Relaxed point defects in Cu2MoO4 (Fddd)

Each is one defect in a periodic cell, named by the atoms that it adds and removes. Nearby atoms may have rearranged, and its site needn't be the most stable one. Unless it was free, the lattice is the bulk crystal's, which may come from another functional.

One interstitial B atom (BCu20Mo10O40, atomic moments summing to 0.9 μB), loosely relaxed in r2SCAN:
71
Lattice="0 0 9.9495 -8.9169 -4.63 4.9747 4.4584 -9.26 4.9747" pbc="T T T"
O -2.214 -2.516 2.292
Cu 1.179 -3.193 2.458
Cu -1.018 -1.15 2.456
Mo -0.952 -5.539 3.811
O -2.167 -4.661 4.745
Cu 1.575 -7.51 4.772
O 0.137 -6.34 4.931
Cu -3.457 -3.376 4.919
Cu -1.29 -1.46 5.055
O -6.917 -4.666 5.241
O 0.141 -2.58 5.15
Mo -3.323 -8.248 6.063
Mo 1.143 -3.455 6.334
O -4.337 -9.332 7.038
O -2.339 -7.198 7.105
Cu 0.945 -8.039 7.297
O 0.072 -4.461 7.34
O 0.003 -9.579 7.398
Cu -1.044 -5.932 7.352
O -6.352 -6.66 7.451
O 2.055 -6.608 7.462
O -0.084 -0.165 7.641
Cu -3.67 -2.962 7.668
O -2.538 -1.524 7.694
O -4.494 -4.585 7.828
Mo -1.146 -10.44 8.455
Mo -5.533 -5.697 8.724
Mo -1.23 -0.92 8.755
Mo 2.886 -6.093 8.945
O -2.197 -9.285 9.22
O -0.385 -11.45 9.734
O -4.526 -6.727 9.749
O -6.769 -4.848 9.698
O -0.439 -2.212 9.676
Cu 0.917 -3.417 9.794
O 0.764 -6.829 9.895
Cu -0.78 -5.812 9.963
O -4.108 -2.524 10.007
O 1.762 -9.581 10.089
O 3.385 -7.468 10.11
O -4.099 -11.609 10.216
Cu -5.314 -10.267 10.213
Cu -3.118 -7.903 10.349
O -2.166 -4.654 10.256
O -6.599 -9.002 10.358
Mo 1.436 -8.122 11.05
Mo -3.19 -3.533 11.168
Mo -3.257 -12.758 11.278
O -0.407 -8.589 11.71
B -1.677 -7.991 11.9
Cu -1.062 -10.35 12.15
O -4.294 -4.448 12.211
O -2.083 -11.884 12.273
Cu -3.286 -9.131 12.348
O -4.355 -13.592 12.435
O -6.906 -6.982 12.396
Cu -5.635 -5.667 12.411
O 2.116 -7.36 12.586
O -1.699 -6.812 12.664
O -0.032 -4.499 12.693
O -4.497 -10.188 13.256
O -6.656 -9.262 14.698
Cu -3.983 -13.238 14.823
Cu -0.941 -10.48 14.877
O 2.607 -9.045 14.942
O -2.221 -9.175 14.953
O -4.324 -7.221 14.973
Cu -5.675 -5.994 15.036
Cu -3.312 -12.767 17.319
O -2.065 -11.469 17.272
Cu -5.464 -10.694 17.463

One interstitial B atom (BCu20Mo10O40, charge +2, atomic moments summing to 0.9 μB), loosely relaxed in r2SCAN:
71
Lattice="0 0 9.9495 -8.9169 -4.63 4.9747 4.4584 -9.26 4.9747" pbc="T T T"
B -1.054 -1.164 1.03
O -0.222 -0.258 1.82
O -1.837 -2.125 1.895
Cu 1.249 -3.667 2.573
Cu -0.919 -2.516 3.493
O 0.043 -6.965 4.783
Cu -3.206 -3.562 4.8
O -1.972 -4.914 4.887
Cu -5.564 -5.678 5.005
O -6.855 -4.392 5.036
O 0.073 -2.37 5.09
Cu -1.018 -0.854 5.267
Mo -3.404 -8.072 6.221
Mo 1.126 -3.341 6.232
O -4.434 -9.088 7.261
O -2.346 -7.08 7.25
Cu -1.14 -5.693 7.314
O 0.116 -4.338 7.293
Cu -3.27 -3.675 7.418
O -0.134 -0.117 7.407
O -4.591 -4.895 7.538
O -2.135 -2.274 7.478
Cu 0.971 -7.989 7.607
O -0.16 -9.398 7.663
O -6.571 -6.86 7.699
O 2.243 -6.709 7.661
Mo -1.144 -1.171 8.403
Mo -1.099 -10.477 8.703
Mo -5.554 -5.821 8.706
O -0.011 -11.512 9.654
O -6.553 -4.728 9.698
O -2.155 -9.577 9.825
O -4.527 -6.779 9.798
Cu -3.358 -8.191 9.901
Cu -1.261 -5.786 9.927
O -2.383 -4.351 9.942
Cu 1.028 -3.304 9.943
O -4.47 -11.778 10.039
Cu -5.571 -10.322 9.986
O -0.258 -1.945 9.971
O -6.804 -8.995 10.166
O 2.02 -8.981 10.156
O -0.072 -7.129 10.163
O -4.299 -2.35 10.165
Mo -3.533 -12.837 11.076
Mo -3.193 -3.315 11.105
Mo 0.932 -8.111 11.243
O -0.044 -9.242 12.223
O -6.784 -6.884 12.181
O -4.107 -4.331 12.225
O -2.653 -11.874 12.273
Cu -1.436 -10.461 12.326
O 1.921 -7.088 12.319
Cu -5.461 -5.598 12.301
Cu -3.29 -8.224 12.537
O -4.662 -9.405 12.59
O -0.118 -4.866 12.628
O -2.05 -6.913 12.685
Mo -5.672 -10.345 13.704
Mo -1.01 -5.952 13.734
O -6.67 -9.286 14.736
Cu -3.349 -12.653 14.754
O -4.661 -11.372 14.75
Cu -1.174 -10.385 14.994
O 2.506 -9.704 15.016
Cu 1.244 -8.32 14.994
O -2.432 -9.076 15.071
O -4.375 -7.041 15.105
Cu -3.287 -12.749 17.333
Cu -5.747 -10.368 17.304
O -2.049 -11.45 17.514

One interstitial Al atom (AlCu20Mo10O40, charge +3), loosely relaxed in r2SCAN:
71
Lattice="0 0 9.9495 -8.9169 -4.63 4.9747 4.4584 -9.26 4.9747" pbc="T T T"
Al -1.158 -1.324 1.21
Cu 1.385 -3.531 2.677
O -4.438 -2.332 4.556
O 0.112 -7.001 4.805
O -2.026 -5.055 4.824
Cu -3.236 -3.684 4.781
O -7.05 -4.493 5.033
O -0.095 -2.742 5.011
Cu -5.786 -5.828 5.067
Cu -1.586 -1.657 5.12
Mo -3.516 -8.186 6.2
Mo 0.907 -3.366 6.306
O 4.187 -9.289 7.07
O 0.02 -4.592 7.193
O -4.539 -9.153 7.288
O -2.405 -7.287 7.259
Cu -1.22 -5.911 7.333
Cu 1.128 -7.908 7.409
O 2.364 -6.564 7.411
Cu -3.007 -3.543 7.444
O -1.745 -2.187 7.461
O -6.476 -6.672 7.555
O 0.032 -9.327 7.675
O -4.422 -4.691 7.668
Mo -0.607 -1.212 8.389
Mo -0.969 -10.424 8.628
Cu 3.238 -8.926 8.665
Mo -5.411 -5.774 8.671
O -4.414 -6.881 9.602
O -1.963 -9.566 9.823
Cu -3.169 -8.19 9.799
O -6.425 -4.886 9.863
Cu -1.414 -6.061 10.05
Cu 1.328 -3.389 10.044
O -0.02 -2.116 10.028
O -4.43 -11.609 10.098
Cu -5.453 -10.078 10.137
O 2.056 -9.218 10.112
O -2.582 -4.643 10.104
O -4.494 -2.565 10.05
O 0.006 -7.212 10.15
O -6.598 -8.692 10.509
Mo -3.543 -12.744 11.098
Mo -3.516 -3.554 11.12
Mo 0.992 -8.215 11.21
O -2.294 -2.408 11.929
O -2.511 -11.888 12.227
O 0.048 -9.309 12.223
O -4.552 -4.468 12.226
O 1.935 -7.198 12.318
Cu -1.345 -10.48 12.375
Cu -6.151 -5.431 12.39
O 4.2 -9.009 12.468
Cu -3.017 -8.232 12.469
O -1.791 -6.881 12.512
O -7.704 -6.578 12.52
O -4.394 -9.414 12.584
O 0.126 -4.82 12.81
Mo -5.489 -10.381 13.571
Mo -0.886 -5.942 13.725
O -4.636 -11.672 14.495
O 2.687 -9.674 14.701
O -6.433 -9.388 14.688
Cu 1.42 -8.3 14.701
Cu -3.208 -12.803 14.751
Cu -1.429 -10.631 15.014
O -2.625 -9.24 15.022
O -4.477 -7.086 15.151
Cu -3.401 -12.408 17.335
O -2.016 -11.236 17.373
Cu -5.832 -10.415 17.382

One interstitial Al atom (AlCu20Mo10O40, charge +1), loosely relaxed in r2SCAN:
71
Lattice="0 0 9.9495 -8.9169 -4.63 4.9747 4.4584 -9.26 4.9747" pbc="T T T"
O -2.122 -2.263 2.133
Cu -0.96 -0.858 2.287
Cu 0.682 -3.36 2.473
O -0.499 -6.74 4.492
O -2.443 -4.87 4.829
Cu -0.815 -1.238 4.853
Cu -3.785 -3.623 4.964
O 0.558 -2.461 4.993
Cu -5.375 -5.925 5.116
O -6.589 -4.59 5.357
Mo -3.065 -8.158 6.285
Mo 1.423 -3.406 6.254
O -2.016 -7.001 7.088
Cu -0.911 -5.586 7.278
O 0.19 -4.142 7.299
O -6.767 -6.881 7.49
O -3.852 -9.074 7.642
Cu 0.652 -8.179 7.635
Cu -3.423 -3.681 7.576
O -2.392 -2.187 7.648
O 1.899 -6.86 7.7
O -4.511 -5.142 7.657
O -0.549 -9.531 7.787
Mo -1.452 -0.967 8.517
Mo -5.807 -5.894 8.619
Mo -1.608 -10.471 8.833
Mo 2.813 -6.007 8.954
O -6.768 -4.665 9.424
O -0.122 -1.699 9.414
Cu 0.877 -3.207 9.714
O -0.532 -11.502 9.777
O 1.916 -4.708 9.777
O 2.233 -9.355 9.942
O -5.061 -6.904 9.9
Cu -0.621 -5.475 9.882
O -1.934 -4.178 9.901
Cu -3.688 -8.118 9.99
O -3.477 -11.295 10.061
O -2.045 -9.026 10.094
Cu -5.028 -10.286 10.265
O 0.13 -7.132 10.279
O -4.341 -2.804 10.372
O -6.568 -9.329 10.461
Mo 1.885 -7.948 11.047
Mo -2.937 -12.586 11.25
Al -0.999 -8.102 11.205
Mo -2.963 -3.53 11.191
O -4.317 -13.28 12.124
O 0.284 -8.921 12.088
O 3.622 -9.031 12.264
O -2.136 -7.27 12.328
O -6.532 -7.007 12.318
O 2.232 -6.707 12.321
O -3.472 -4.909 12.307
O -1.839 -11.843 12.417
Cu -4.967 -6.041 12.357
Cu -0.495 -10.58 12.475
O -0.613 -4.671 12.553
Cu -3.565 -8.463 12.71
O -4.745 -9.816 13.074
Mo -1.616 -5.778 13.493
Cu 0.615 -8.191 14.531
Cu -3.777 -12.905 14.734
O 1.986 -9.408 14.689
O -5.193 -11.769 15.1
Cu -0.92 -10.579 15.132
O -4.202 -7.33 15.144
O -2.158 -9.246 15.17
Cu -3.838 -12.529 17.31
O -2.347 -11.536 17.578
Cu -5.283 -10.24 17.603

One interstitial Al atom (AlCu20Mo10O40, atomic moments summing to 2.6 μB), loosely relaxed in r2SCAN:
71
Lattice="0 0 9.9495 -8.9169 -4.63 4.9747 4.4584 -9.26 4.9747" pbc="T T T"
O -0.327 -0.261 2.059
O -1.918 -2.585 2.34
Cu 1.257 -3.465 2.474
Cu 0.049 -1.34 3.536
O -0.102 -6.828 4.728
O -2.01 -4.725 4.756
Cu -3.339 -3.475 4.777
O 0.111 -2.468 5.046
O -6.939 -4.753 5.135
O 2.132 -4.5 5.115
Cu -1.556 -1.533 5.335
Mo -3.265 -8.267 6.167
Mo 1.115 -3.497 6.157
O -4.362 -9.318 7.088
O 0.068 -4.505 7.176
O -2.377 -7.228 7.315
O -2.068 -2.084 7.269
Cu -1.092 -5.915 7.352
Cu -3.419 -3.287 7.406
Cu 0.989 -7.856 7.466
O -6.476 -6.706 7.542
O 2.302 -6.6 7.459
O -4.508 -4.684 7.704
O -0.081 -9.286 7.75
Mo -1.032 -1.023 8.33
Mo -1.118 -10.339 8.734
Mo -5.537 -5.707 8.706
O -0.201 -11.481 9.741
O -6.619 -4.727 9.728
O 2.09 -4.688 9.679
O -2.141 -9.393 9.831
O -4.623 -6.755 9.805
Cu 0.795 -3.399 9.832
Cu -3.325 -8.02 9.921
O -0.531 -2.108 9.868
Cu -5.553 -10.472 9.989
Cu -1.304 -5.967 9.993
O -4.23 -11.718 10.087
O 1.838 -9.275 10.129
O -2.502 -4.612 10.076
O 0.008 -7.187 10.225
O -3.413 -1.828 10.545
Mo -3.524 -12.983 11.12
Al -1.623 -1.257 11.076
Mo 0.926 -8.289 11.263
Mo -3.223 -3.589 11.322
O -6.809 -7.11 12.187
O -0.118 -9.342 12.26
O 2.055 -7.381 12.335
O -8.801 -4.734 12.313
O -2.59 -12.091 12.404
Cu -1.261 -10.792 12.408
Cu -5.593 -5.756 12.409
O -4.468 -4.305 12.396
O -2.108 -6.658 12.527
Cu -3.438 -7.905 12.564
O 0.075 -4.836 12.596
O -4.61 -9.282 12.748
Mo -1.038 -5.747 13.627
Mo -5.721 -10.303 13.668
Cu -3.497 -12.712 14.676
O -4.817 -11.418 14.729
Cu 1.312 -7.989 14.724
O 2.691 -9.219 14.762
O -4.229 -7.236 15.019
Cu -5.608 -6.015 15.028
O -2.113 -9.195 15.136
Cu -0.506 -10.116 15.174
Cu -5.534 -10.722 17.247
Cu -3.261 -12.559 17.307
O -2.087 -11.21 17.493

One interstitial Al atom (AlCu20Mo10O40, charge +2, atomic moments summing to 0.9 μB), loosely relaxed in r2SCAN:
71
Lattice="0 0 9.9495 -8.9169 -4.63 4.9747 4.4584 -9.26 4.9747" pbc="T T T"
Al -1.2 -1.248 1.276
O -2.286 -2.376 2.058
O -0.074 -0.179 2.173
Cu 1.289 -3.502 2.505
Cu 0.331 -1.198 3.724
O -0.003 -6.826 4.73
O -2.008 -4.806 4.805
Cu -3.313 -3.541 4.779
Cu -5.557 -5.772 5.058
O 2.072 -4.496 5.118
O 0.085 -2.444 5.134
O -6.801 -4.453 5.171
Cu -1.546 -1.507 5.278
Mo -3.395 -8.173 6.207
Mo 1.092 -3.519 6.21
O -4.45 -9.177 7.219
O 0.053 -4.515 7.233
O -2.364 -7.236 7.32
Cu -1.101 -5.92 7.357
Cu -3.238 -3.472 7.384
O -2.041 -2.107 7.369
Cu 1.035 -7.839 7.512
O -6.396 -6.794 7.5
O 2.366 -6.607 7.509
O -4.496 -4.739 7.62
O -0.024 -9.288 7.693
Mo -1.058 -1.062 8.425
Mo -5.48 -5.775 8.648
Mo -1.056 -10.335 8.665
O -0.138 -11.532 9.592
O -6.683 -4.832 9.601
O -2.047 -9.425 9.828
O -4.518 -6.744 9.769
Cu 1.08 -3.306 9.834
Cu -3.198 -8.003 9.878
O -0.239 -2.012 9.926
Cu -5.732 -10.57 9.978
Cu -1.283 -5.914 9.993
O -2.457 -4.526 10.021
O -4.443 -11.856 10.1
O -4.53 -2.668 10.133
O 1.808 -9.304 10.166
O 0.056 -7.119 10.16
Mo -3.406 -3.56 11.142
Mo -3.439 -12.812 11.169
Mo 0.952 -8.196 11.242
O -2.552 -11.783 12.286
O -0.086 -9.124 12.348
O 2.1 -7.302 12.282
O -6.814 -7.175 12.269
O -4.269 -4.576 12.302
Cu -5.448 -5.971 12.407
Cu -1.4 -10.379 12.453
Cu -3.272 -8.026 12.511
O -2.019 -6.717 12.543
O -0.016 -4.747 12.609
O -8.885 -4.624 12.551
O -4.523 -9.322 12.651
Mo -5.595 -10.299 13.659
Mo -1.004 -5.783 13.656
O -4.672 -11.384 14.734
O -6.628 -9.289 14.686
Cu -3.354 -12.65 14.766
Cu 1.26 -8.129 14.841
O 2.453 -9.546 14.935
Cu -1.393 -10.669 15.074
O -2.429 -9.168 15.053
O -4.319 -7.094 15.091
Cu -5.601 -10.578 17.278
Cu -3.331 -12.461 17.376
O -2.07 -11.164 17.393

One interstitial Al atom (AlCu20Mo10O40, charge -1), loosely relaxed in r2SCAN:
71
Lattice="0 0 9.9495 -8.9169 -4.63 4.9747 4.4584 -9.26 4.9747" pbc="T T T"
O -2.26 -2.486 2.295
Cu -1.082 -1.104 2.41
Cu 1.115 -3.168 2.537
O -2.182 -4.83 4.728
O -0.057 -6.666 4.769
Cu -3.454 -3.553 4.838
Cu -1.253 -1.42 5.026
O -6.887 -4.545 5.09
O 0.213 -2.501 5.117
Mo -3.411 -8.118 6.144
Mo 1.157 -3.479 6.27
O -4.456 -9.157 7.133
Cu 1.143 -8.207 7.208
O -2.479 -7.072 7.236
Cu -1.205 -5.779 7.336
O 0.071 -4.481 7.259
O 0.059 -9.649 7.353
O -6.53 -6.513 7.439
O 2.135 -6.723 7.462
Cu -3.279 -3.277 7.478
O -1.991 -2.005 7.462
O -4.466 -4.61 7.718
O 0.006 -0.047 7.684
Mo -1.023 -10.321 8.591
Mo -5.62 -5.57 8.654
Mo -1.062 -1.056 8.663
Mo 2.844 -6.261 9.036
O -0.285 -11.567 9.604
O -1.678 -9.061 9.662
O -6.72 -4.614 9.66
O -4.738 -6.617 9.761
O 2.166 -4.818 9.82
O -0.14 -2.077 9.779
Cu -0.864 -5.512 9.903
O -2.179 -4.259 9.944
Cu 1.015 -3.45 9.875
O 1.802 -9.522 10.016
O -4.233 -2.366 10.048
O -4.056 -11.531 10.192
O -6.637 -9.063 10.271
O 3.474 -7.546 10.283
Cu -5.07 -10.013 10.416
O -0.073 -7.099 10.36
Cu -3.931 -7.826 10.896
Mo 1.556 -8.035 10.979
Mo -3.238 -3.407 11.083
Mo -3.236 -12.726 11.213
Al -1.413 -8.092 11.235
O -0.014 -8.913 12.035
O -4.237 -4.525 12.038
O -4.387 -13.594 12.267
O -2.049 -11.926 12.26
Cu -0.911 -10.5 12.327
Cu -5.396 -5.921 12.281
Cu -3.377 -9.403 12.432
O -6.81 -7.088 12.358
O -1.827 -6.684 12.38
O 2.156 -7.331 12.572
O -0.009 -4.551 12.742
O -4.372 -10.474 13.604
Mo -1.028 -5.681 13.63
Cu 1.194 -7.98 14.494
O 2.367 -9.364 14.712
Cu -0.93 -10.224 14.942
Cu -5.663 -5.866 14.905
Cu -3.871 -13.123 15.018
O -4.384 -7.135 14.989
O -2.259 -8.996 15.069
Cu -5.538 -10.579 17.444
Cu -3.508 -12.393 17.52
O -2.301 -11.052 17.568

One interstitial F atom (Cu20FMo10O40, charge -1), relaxed in r2SCAN:
71
Lattice="0 0 9.9495 -8.9169 -4.63 4.9747 4.4584 -9.26 4.9747" pbc="T T T"
O -2.405 -2.415 2.219
Cu -1.222 -1.065 2.349
Cu 1.295 -3.689 2.594
Cu 1.131 -8.043 4.938
O -2.112 -4.946 4.891
Cu -3.404 -3.659 4.918
O -0.066 -6.69 5.015
Cu -5.53 -5.702 4.978
Cu -1.152 -1.02 4.973
O -6.834 -4.436 5.111
O 0.041 -2.39 5.158
Mo -3.408 -8.095 6.223
Mo 1.055 -3.393 6.213
O -4.451 -9.036 7.308
O -2.388 -7.113 7.291
Cu -1.214 -5.718 7.302
O 0.076 -4.426 7.269
Cu 1.198 -8.28 7.532
O -0.135 -0.224 7.546
O -0.13 -9.525 7.58
O -6.567 -6.847 7.61
O 2.309 -6.837 7.612
O -4.571 -4.871 7.562
O -2.088 -2.223 7.636
Cu -3.151 -3.709 7.662
Mo -1.128 -10.483 8.694
Mo -5.556 -5.848 8.668
Mo -1.129 -1.173 8.679
O -0.146 -11.557 9.709
O -4.543 -6.829 9.741
O -6.587 -4.84 9.716
O 2.315 -4.817 9.724
O -1.986 -9.406 9.824
O -2.558 -4.389 9.792
O -0.124 -2.137 9.785
O 2.036 -8.958 9.903
Cu -3.222 -8.068 9.921
Cu 1.057 -3.516 9.888
Cu -5.564 -10.311 10.024
Cu -1.305 -5.74 9.975
O -4.351 -11.662 10.126
O -6.799 -8.978 10.127
O -4.232 -2.33 10.071
O -0.034 -7.031 10.236
Mo 1.069 -8.084 11.136
Mo -3.366 -12.7 11.172
Mo -3.392 -3.483 11.151
O -4.783 -4.083 12.107
O -4.386 -13.693 12.236
O 0.287 -9.286 12.166
O 2.144 -7.165 12.201
F -2.433 -5.07 12.219
O -2.357 -11.74 12.268
O -6.874 -7.028 12.276
Cu -5.867 -5.515 12.3
Cu -1.102 -10.431 12.371
O -4.578 -9.5 12.547
Cu -3.071 -8.481 12.571
O 0.134 -5.049 12.738
O -1.678 -7.374 12.876
Mo -5.599 -10.463 13.641
Mo -1.091 -5.907 13.705
O -4.606 -11.454 14.724
O 2.362 -9.36 14.688
Cu -3.431 -12.839 14.809
Cu -1.043 -10.312 14.995
O -2.432 -9.162 15.143
O -4.376 -7.103 15.067
Cu -5.689 -10.353 17.34
Cu -3.373 -12.778 17.437
O -2.321 -11.314 17.635

One interstitial F atom (Cu20FMo10O40, charge +1), loosely relaxed in r2SCAN:
71
Lattice="0 0 9.9495 -8.9169 -4.63 4.9747 4.4584 -9.26 4.9747" pbc="T T T"
O -2.375 -2.461 2.116
Cu -1.223 -1.087 2.292
Cu 1.371 -3.756 2.69
O -2.202 -4.89 4.665
Cu -3.483 -3.634 4.87
Cu 1.118 -7.952 5.027
Cu -1.223 -1.066 4.957
Cu -5.567 -5.716 5.125
O -6.867 -4.438 5.132
O -0.155 -6.644 5.212
O -0.015 -2.418 5.184
Mo 1.035 -3.389 6.231
Mo -3.389 -8.128 6.252
Cu -0.947 -5.958 7.243
O -2.26 -7.238 7.303
O 0.108 -4.462 7.299
O -4.44 -9.039 7.356
O -4.56 -4.901 7.483
O -0.057 -9.543 7.621
Cu 1.25 -8.27 7.635
O -2.114 -2.198 7.637
O -0.156 -0.166 7.568
O -6.589 -6.845 7.685
O 2.288 -6.768 7.652
Cu -3.157 -3.712 7.699
Mo -1.12 -10.463 8.699
Mo -5.544 -5.81 8.668
Mo -1.167 -1.118 8.674
O -2.611 -4.384 9.598
O -6.53 -4.741 9.691
O -0.202 -11.517 9.797
O -2.042 -9.384 9.774
O 2.001 -8.968 9.837
O -4.542 -6.757 9.786
O -0.167 -2.06 9.808
Cu -3.25 -8.024 9.873
Cu -1.36 -5.733 9.922
Cu 1.086 -3.384 9.866
Cu -5.63 -10.335 10.049
O -4.397 -11.674 10.114
O -6.808 -8.945 10.125
O -0.055 -7.01 10.183
O -4.388 -2.465 10.159
Mo 1.053 -8.074 11.081
Mo -3.377 -3.559 11.12
Mo -3.405 -12.69 11.18
F -2.138 -5.13 11.88
O 0.259 -9.262 12.113
O 2.162 -7.184 12.133
O -4.418 -13.677 12.255
O -2.388 -11.721 12.268
Cu -1.127 -10.413 12.304
O -6.925 -6.999 12.296
O -4.575 -4.256 12.251
Cu -5.821 -5.561 12.356
O -4.58 -9.465 12.533
Cu -3.054 -8.486 12.639
O 0.257 -5.153 12.825
O -1.657 -7.38 12.934
Mo -5.601 -10.392 13.661
Mo -1.049 -5.925 13.736
O -4.617 -11.396 14.743
O -6.584 -9.341 14.712
O 2.279 -9.321 14.653
Cu -3.328 -12.685 14.782
Cu -1.255 -10.511 15.013
O -2.527 -9.217 15.088
O -4.346 -7.065 15.161
Cu -5.677 -10.365 17.298
Cu -3.346 -12.763 17.443
O -2.228 -11.343 17.577

One interstitial F atom (Cu20FMo10O40, atomic moments summing to 1 μB), loosely relaxed in r2SCAN:
71
Lattice="0 0 9.9495 -8.9169 -4.63 4.9747 4.4584 -9.26 4.9747" pbc="T T T"
O -2.385 -2.447 2.123
Cu -1.229 -1.079 2.303
Cu 1.368 -3.735 2.648
O -2.185 -4.882 4.684
Cu -3.468 -3.634 4.89
Cu -1.216 -1.06 4.943
Cu 1.123 -7.952 5.038
Cu -5.561 -5.705 5.072
O -6.864 -4.431 5.131
O -0.159 -6.646 5.194
O -0.013 -2.408 5.171
Mo -3.4 -8.129 6.241
Mo 1.026 -3.387 6.223
Cu -0.972 -5.949 7.239
O -4.439 -9.049 7.345
O -2.281 -7.232 7.292
O 0.097 -4.461 7.29
O -4.554 -4.906 7.488
O -0.057 -9.548 7.636
Cu 1.252 -8.279 7.627
O -2.099 -2.201 7.65
O -0.155 -0.169 7.573
O -6.562 -6.849 7.67
O 2.307 -6.79 7.668
Cu -3.156 -3.71 7.704
Mo -1.115 -10.475 8.706
Mo -5.532 -5.817 8.67
Mo -1.156 -1.119 8.686
O -2.619 -4.372 9.599
O -6.525 -4.752 9.686
O -0.197 -11.528 9.808
O -2.04 -9.397 9.776
O -4.523 -6.761 9.786
O -0.143 -2.062 9.81
O 1.997 -8.976 9.862
Cu -3.229 -8.027 9.906
Cu -1.372 -5.741 9.899
Cu 1.121 -3.375 9.889
Cu -5.65 -10.344 10.024
O -4.407 -11.672 10.115
O -6.817 -8.95 10.131
O -0.064 -7.015 10.179
O -4.398 -2.464 10.163
Mo 1.039 -8.075 11.089
Mo -3.377 -3.552 11.123
Mo -3.408 -12.688 11.176
F -2.127 -5.108 11.899
O 0.229 -9.248 12.123
O 2.137 -7.171 12.135
O -4.414 -13.68 12.247
O -4.571 -4.266 12.24
O -2.402 -11.716 12.267
Cu -1.15 -10.403 12.329
O -6.94 -6.986 12.282
Cu -5.825 -5.559 12.358
O -4.575 -9.479 12.539
Cu -3.057 -8.483 12.612
O 0.252 -5.127 12.821
O -1.68 -7.362 12.924
Mo -5.588 -10.405 13.67
Mo -1.053 -5.913 13.725
O -6.568 -9.343 14.712
O 2.288 -9.317 14.66
Cu -3.313 -12.694 14.803
O -4.604 -11.41 14.751
Cu -1.269 -10.521 14.984
O -2.528 -9.219 15.09
O -4.356 -7.064 15.146
Cu -5.687 -10.368 17.323
Cu -3.34 -12.773 17.439
O -2.208 -11.367 17.585

One interstitial Ni atom (Cu20Mo10NiO40, charge +2, atomic moments summing to 2 μB), relaxed in r2SCAN:
71
Lattice="0 0 9.9495 -8.9169 -4.63 4.9747 4.4584 -9.26 4.9747" pbc="T T T"
O -2.423 -2.438 2.261
Cu -1.285 -1.026 2.424
Cu 1.323 -3.614 2.513
O -0.008 -6.758 4.884
O -1.928 -4.72 4.881
Cu -3.083 -3.325 4.965
Cu -5.776 -5.816 5.101
O -6.987 -4.465 5.094
Cu -1.27 -1.094 5.091
O 0.026 -2.365 5.218
Mo -3.393 -8.09 6.196
Mo 1.055 -3.373 6.241
O -2.32 -7.155 7.248
O 0.115 -4.485 7.249
O -4.295 -9.154 7.298
Cu -1.077 -5.841 7.317
O -0.156 -9.413 7.607
Cu 1.085 -8.1 7.562
O -6.404 -6.871 7.566
O -4.528 -4.785 7.635
Cu -3.252 -3.495 7.562
O -2.09 -2.102 7.596
O -0.134 -0.103 7.628
O 2.273 -6.745 7.691
Mo -1.044 -10.506 8.68
Mo -5.5 -5.828 8.662
Mo -1.077 -1.148 8.701
Cu -3.418 -8.34 9.722
O -6.571 -4.876 9.68
O -0.059 -2.163 9.731
O 0.022 -11.4 9.771
O -2.161 -9.635 9.757
O -4.417 -6.792 9.802
O -2.339 -4.192 9.84
Cu 1.281 -3.381 9.815
Cu -1.217 -5.621 9.942
Cu -5.607 -10.261 10.054
O 1.954 -9.015 10.108
O -6.781 -8.871 10.092
O -4.456 -11.657 10.166
O -0.059 -7.003 10.164
O -4.497 -2.428 10.18
Mo -3.369 -3.409 11.087
Mo -3.449 -12.69 11.19
Mo 0.979 -8.018 11.2
Ni -3.285 -6.444 11.324
O -4.162 -4.753 12.041
O -2.333 -11.785 12.229
O -4.435 -13.655 12.309
Cu -1.181 -10.395 12.303
O 0.004 -9.029 12.287
O 1.999 -7.039 12.266
O -6.94 -7.022 12.383
Cu -5.718 -5.676 12.434
O -4.472 -9.577 12.597
O -0.047 -4.794 12.641
Cu -3.058 -8.434 12.823
O -2.098 -6.825 12.755
Mo -5.544 -10.467 13.709
Mo -0.994 -5.764 13.763
Cu -3.398 -12.864 14.825
O -4.614 -11.518 14.79
O 2.375 -9.481 14.818
O -6.426 -9.365 14.791
O -2.481 -9.012 14.884
Cu 1.208 -8.099 14.884
Cu -1.261 -10.368 14.955
O -4.428 -7.017 15.212
Cu -5.665 -10.354 17.333
Cu -3.182 -12.873 17.477
O -1.889 -11.614 17.529

One interstitial Ni atom (Cu20Mo10NiO40, charge +4, atomic moments summing to 2 μB), loosely relaxed in r2SCAN:
71
Lattice="0 0 9.9495 -8.9169 -4.63 4.9747 4.4584 -9.26 4.9747" pbc="T T T"
O -2.243 -2.528 2.276
Cu -0.976 -1.236 2.353
Cu 0.968 -3.287 2.6
O -0.127 -6.708 4.84
Cu 1.223 -7.914 4.907
O -2.174 -4.809 4.873
Cu -3.37 -3.445 4.945
O 0.36 -2.468 4.959
Cu -0.855 -1.112 5.112
O -6.737 -4.599 5.164
O 2.137 -4.623 5.284
Mo -3.346 -8.165 6.232
Mo 1.186 -3.46 6.208
O -2.37 -6.994 7.091
Cu -1.267 -5.558 7.234
O 0.018 -4.273 7.271
O -4.305 -8.984 7.532
O -6.626 -6.671 7.45
O -0.046 -0.264 7.528
O -0.12 -9.473 7.588
Cu 1.081 -8.108 7.555
O 2.319 -6.781 7.566
Cu -3.359 -3.453 7.642
O -4.498 -4.855 7.707
O -2.188 -2.075 7.666
Mo -1.115 -10.407 8.704
Mo -5.662 -5.773 8.664
Mo -1.109 -1.112 8.684
Cu -3.656 -8.272 9.555
O -6.625 -4.737 9.729
O -0.115 -11.35 9.803
O -2.105 -9.279 9.784
O 0.336 -7.175 9.805
O -4.843 -6.895 9.771
O 2.218 -4.799 9.76
Cu 1.037 -3.432 9.843
Cu -0.976 -5.903 9.897
O -0.192 -2.099 9.854
O -4.2 -2.571 10.04
O -4.182 -11.775 10.122
Cu -5.521 -10.549 10.153
O -2.241 -4.627 10.164
O 2.261 -9.171 10.303
Mo 1.195 -8.058 11.125
Mo -3.231 -12.812 11.211
Ni -1.831 -8.065 11.234
Mo -3.233 -3.551 11.173
O -0.109 -8.882 12.111
O 2.077 -6.981 12.2
O -4.278 -13.728 12.319
O -2.183 -11.852 12.276
O -6.732 -7.12 12.282
Cu -5.504 -5.793 12.315
O -4.266 -4.473 12.287
Cu -1.013 -10.469 12.363
O -2.147 -6.803 12.62
O -4.634 -9.419 12.669
O -0.156 -4.71 12.698
Cu -3.625 -7.909 12.933
Mo -5.669 -10.427 13.692
Mo -1.137 -5.733 13.732
O 2.421 -9.247 14.655
Cu -3.462 -12.74 14.801
O -4.698 -11.412 14.812
O -4.33 -7.36 14.874
Cu -5.609 -6.027 14.994
Cu -1.036 -10.553 15.081
O -2.313 -9.286 15.312
Cu -5.575 -10.317 17.406
Cu -3.284 -12.814 17.505
O -2.132 -11.423 17.647
